Relaxed structures: Fm-3m Pt(111) on P-3m1 Co2AlSi2(0001)

13 cells of Pt(111) on 7 of Co2AlSi2(0001), with [4-1-3] along [5-4-10]; the film is strained by +2.4% and +2.4% in the plane and −2.9% along its normal. The learned potential PET-MAD placed the film on the substrate, for up to three pairs of terminations. DFT then relaxed up to 6 Å on each side of the interface, with the rest of the substrate held and the rest of the film rigid, and the same atoms of each slab alone.

The interface (Al21Co42Pt78Si42), relaxed in r2SCAN+rVV10:
183
Lattice="-1.9419 10.0906 0 -7.7678 -6.7271 0 0 0 38.4" pbc="T T F"
Si -7.768 -4.48 6.68
Si -5.826 -1.116 6.68
Si -1.942 -1.116 6.68
Si -7.768 2.247 6.68
Si -3.884 2.247 6.68
Si -5.826 5.611 6.68
Si -1.942 5.611 6.68
Co -7.766 -2.237 7.424
Co -3.882 -2.237 7.424
Co -5.824 1.126 7.424
Co -1.94 1.126 7.424
Co -7.766 4.49 7.424
Co -3.882 4.49 7.424
Co -1.94 7.853 7.424
Al -7.768 -6.721 8.093
Al -5.826 -3.358 8.093
Al -7.768 0.006 8.093
Al -3.884 0.006 8.093
Al -5.826 3.369 8.093
Al -1.942 3.369 8.093
Al -3.884 6.733 8.093
Co -7.768 -4.479 8.968
Co -5.826 -1.116 8.968
Co -1.942 -1.116 8.968
Co -7.768 2.248 8.968
Co -3.884 2.248 8.968
Co -5.826 5.611 8.968
Co -1.942 5.611 8.968
Si -7.768 -2.237 9.759
Si -3.884 -2.237 9.759
Si -5.826 1.126 9.759
Si -1.942 1.126 9.759
Si -7.768 4.49 9.759
Si -3.884 4.49 9.759
Si -1.942 7.853 9.759
Si -7.769 -4.483 11.195
Si -5.827 -1.119 11.195
Si -1.943 -1.119 11.195
Si -7.769 2.244 11.195
Si -3.885 2.244 11.195
Si -5.827 5.608 11.195
Si -1.943 5.608 11.195
Co -7.768 -2.242 12.031
Co -3.884 -2.242 12.031
Co -5.826 1.121 12.031
Co -1.942 1.121 12.031
Co -7.768 4.485 12.031
Co -3.884 4.485 12.031
Co -1.942 7.848 12.031
Al -5.826 -3.363 12.772
Al -7.768 0 12.772
Al -3.884 0 12.772
Al 0 0 12.772
Al -5.826 3.364 12.772
Al -1.942 3.364 12.772
Al -3.884 6.727 12.772
Co -7.768 -4.485 13.513
Co -5.826 -1.121 13.513
Co -1.942 -1.121 13.513
Co -7.768 2.242 13.513
Co -3.884 2.242 13.513
Co -5.826 5.606 13.513
Co -1.942 5.606 13.513
Si -1.94 1.119 14.335
Si -3.898 -2.265 14.377
Si -7.774 -2.235 14.359
Si -5.827 1.108 14.36
Si -7.74 4.48 14.378
Si -3.893 4.505 14.376
Si -1.928 7.848 14.359
Si -7.736 -4.481 15.717
Si -1.953 -1.152 15.716
Si -3.902 2.264 15.717
Si -5.847 -1.153 15.783
Si -7.734 2.235 15.783
Si -5.825 5.604 15.834
Si -1.954 5.635 15.782
Co -1.943 1.12 16.533
Co -3.939 -2.279 16.65
Co -7.747 -2.245 16.603
Co -5.836 1.138 16.603
Co -3.889 4.544 16.648
Co -1.954 7.828 16.601
Co -7.713 4.454 16.651
Al -7.768 -0.001 17.228
Al -3.902 0.007 17.176
Al -1.926 3.372 17.178
Al -1.943 10.07 17.174
Al -5.804 -3.398 17.465
Al -5.809 3.395 17.459
Al -3.924 6.723 17.455
Co -7.796 -4.52 17.948
Co -1.957 -1.08 17.943
Co -3.837 2.232 17.949
Co -5.864 -1.122 18.183
Co -7.748 2.205 18.182
Co -1.923 5.637 18.18
Co -5.82 5.601 18.439
Si -7.858 -2.406 18.897
Si -3.82 -1.907 18.915
Si -5.636 1.118 18.898
Si -1.946 1.113 18.865
Si -3.625 4.263 18.91
Si -8.094 4.364 18.915
Si -2.04 8.008 18.894
Pt -7.771 -0.006 19.764
Pt -2.016 -0.647 20.534
Pt -0.396 1.919 20.537
Pt -3.42 2.049 20.542
Pt -4.829 -0.342 20.601
Pt -8.949 2.701 20.598
Pt -1.755 4.342 20.591
Pt -6.475 -2.519 20.721
Pt -6.239 2.349 20.731
Pt -2.809 6.853 20.719
Pt -3.68 -2.978 20.866
Pt -4.604 4.653 20.873
Pt -7.256 4.995 20.883
Pt -7.958 -1.591 22.861
Pt -0.578 0.198 22.851
Pt -3.422 0.38 22.855
Pt -6.297 0.613 22.871
Pt -9.049 0.946 22.867
Pt -1.839 2.77 22.855
Pt -6.787 -4.157 22.954
Pt -5.064 -1.909 23.015
Pt -4.673 2.919 22.962
Pt -7.493 3.269 23.016
Pt -2.993 5.325 23.015
Pt -4.093 7.935 22.95
Pt -5.833 5.59 23.15
Pt -6.9 -5.839 25.145
Pt -8.114 -3.26 25.127
Pt -3.546 -1.201 25.143
Pt -6.441 -0.945 25.13
Pt -1.942 1.124 25.079
Pt -4.769 1.33 25.134
Pt -7.616 1.616 25.131
Pt -3.15 3.672 25.147
Pt -1.483 6.051 25.129
Pt -2.656 8.656 25.131
Pt -5.275 -3.528 25.201
Pt -5.968 3.916 25.204
Pt -4.302 6.326 25.2
Pt -3.737 -2.841 27.326
Pt -6.575 -2.582 27.326
Pt -2.094 -0.513 27.326
Pt -4.932 -0.254 27.326
Pt -7.77 0.005 27.326
Pt -0.45 1.816 27.326
Pt -3.289 2.075 27.326
Pt -6.127 2.333 27.326
Pt -8.965 2.592 27.326
Pt -1.645 4.403 27.326
Pt -4.484 4.662 27.326
Pt -7.322 4.921 27.326
Pt -2.841 6.991 27.326
Pt -6.725 -4.218 29.507
Pt -5.082 -1.89 29.507
Pt -7.92 -1.631 29.507
Pt -0.601 0.18 29.507
Pt -3.439 0.439 29.507
Pt -6.277 0.697 29.507
Pt -9.116 0.956 29.507
Pt -1.796 2.767 29.507
Pt -4.634 3.026 29.507
Pt -7.472 3.285 29.507
Pt -2.991 5.355 29.507
Pt -5.829 5.613 29.507
Pt -4.186 7.942 29.507
Pt -6.877 -5.852 31.726
Pt -5.234 -3.524 31.726
Pt -8.072 -3.265 31.726
Pt -3.591 -1.195 31.726
Pt -6.429 -0.936 31.726
Pt -1.947 1.134 31.726
Pt -4.786 1.392 31.726
Pt -7.624 1.651 31.726
Pt -3.142 3.721 31.726
Pt -5.981 3.98 31.726
Pt -1.499 6.049 31.726
Pt -4.338 6.308 31.726
Pt -2.694 8.637 31.726

The strained slab of Fm-3m Pt(111) alone (Pt78), relaxed in r2SCAN+rVV10:
78
Lattice="-1.9419 10.0906 0 -7.7678 -6.7271 0 0 0 24" pbc="T T F"
Pt -3.736 -2.832 6.532
Pt -6.574 -2.573 6.532
Pt -2.093 -0.503 6.532
Pt -4.931 -0.244 6.532
Pt -7.769 0.015 6.532
Pt -0.45 1.826 6.532
Pt -3.288 2.084 6.532
Pt -6.126 2.343 6.532
Pt -8.964 2.602 6.532
Pt -1.645 4.413 6.532
Pt -4.483 4.672 6.532
Pt -7.321 4.93 6.532
Pt -2.84 7 6.532
Pt -6.729 -4.225 8.753
Pt -5.086 -1.897 8.753
Pt -7.924 -1.638 8.753
Pt -0.604 0.173 8.753
Pt -3.442 0.432 8.753
Pt -6.281 0.691 8.753
Pt -9.119 0.949 8.753
Pt -1.799 2.76 8.753
Pt -4.637 3.019 8.753
Pt -7.476 3.278 8.753
Pt -2.994 5.348 8.753
Pt -5.832 5.607 8.753
Pt -4.189 7.935 8.753
Pt -6.873 -5.875 10.923
Pt -5.23 -3.547 10.923
Pt -8.068 -3.288 10.923
Pt -3.587 -1.218 10.923
Pt -6.425 -0.959 10.923
Pt -1.944 1.111 10.923
Pt -4.782 1.369 10.923
Pt -7.62 1.628 10.923
Pt -3.139 3.698 10.923
Pt -5.977 3.957 10.923
Pt -1.496 6.027 10.923
Pt -4.334 6.285 10.923
Pt -2.691 8.614 10.923
Pt -3.734 -2.862 13.091
Pt -6.573 -2.603 13.091
Pt -2.091 -0.533 13.091
Pt -4.929 -0.274 13.091
Pt -7.768 -0.016 13.091
Pt -0.448 1.796 13.091
Pt -3.286 2.054 13.091
Pt -6.124 2.313 13.091
Pt -8.963 2.572 13.091
Pt -1.643 4.383 13.091
Pt -4.481 4.642 13.091
Pt -7.319 4.9 13.091
Pt -2.838 6.97 13.091
Pt -6.723 -4.239 15.273
Pt -5.08 -1.91 15.273
Pt -7.918 -1.652 15.273
Pt -0.599 0.16 15.273
Pt -3.437 0.418 15.273
Pt -6.275 0.677 15.273
Pt -9.113 0.936 15.273
Pt -1.793 2.747 15.273
Pt -4.632 3.006 15.273
Pt -7.47 3.264 15.273
Pt -2.989 5.334 15.273
Pt -5.827 5.593 15.273
Pt -4.184 7.922 15.273
Pt -6.875 -5.873 17.492
Pt -5.231 -3.544 17.492
Pt -8.07 -3.285 17.492
Pt -3.588 -1.215 17.492
Pt -6.426 -0.957 17.492
Pt -1.945 1.113 17.492
Pt -4.783 1.372 17.492
Pt -7.621 1.631 17.492
Pt -3.14 3.7 17.492
Pt -5.978 3.959 17.492
Pt -1.497 6.029 17.492
Pt -4.335 6.288 17.492
Pt -2.692 8.616 17.492
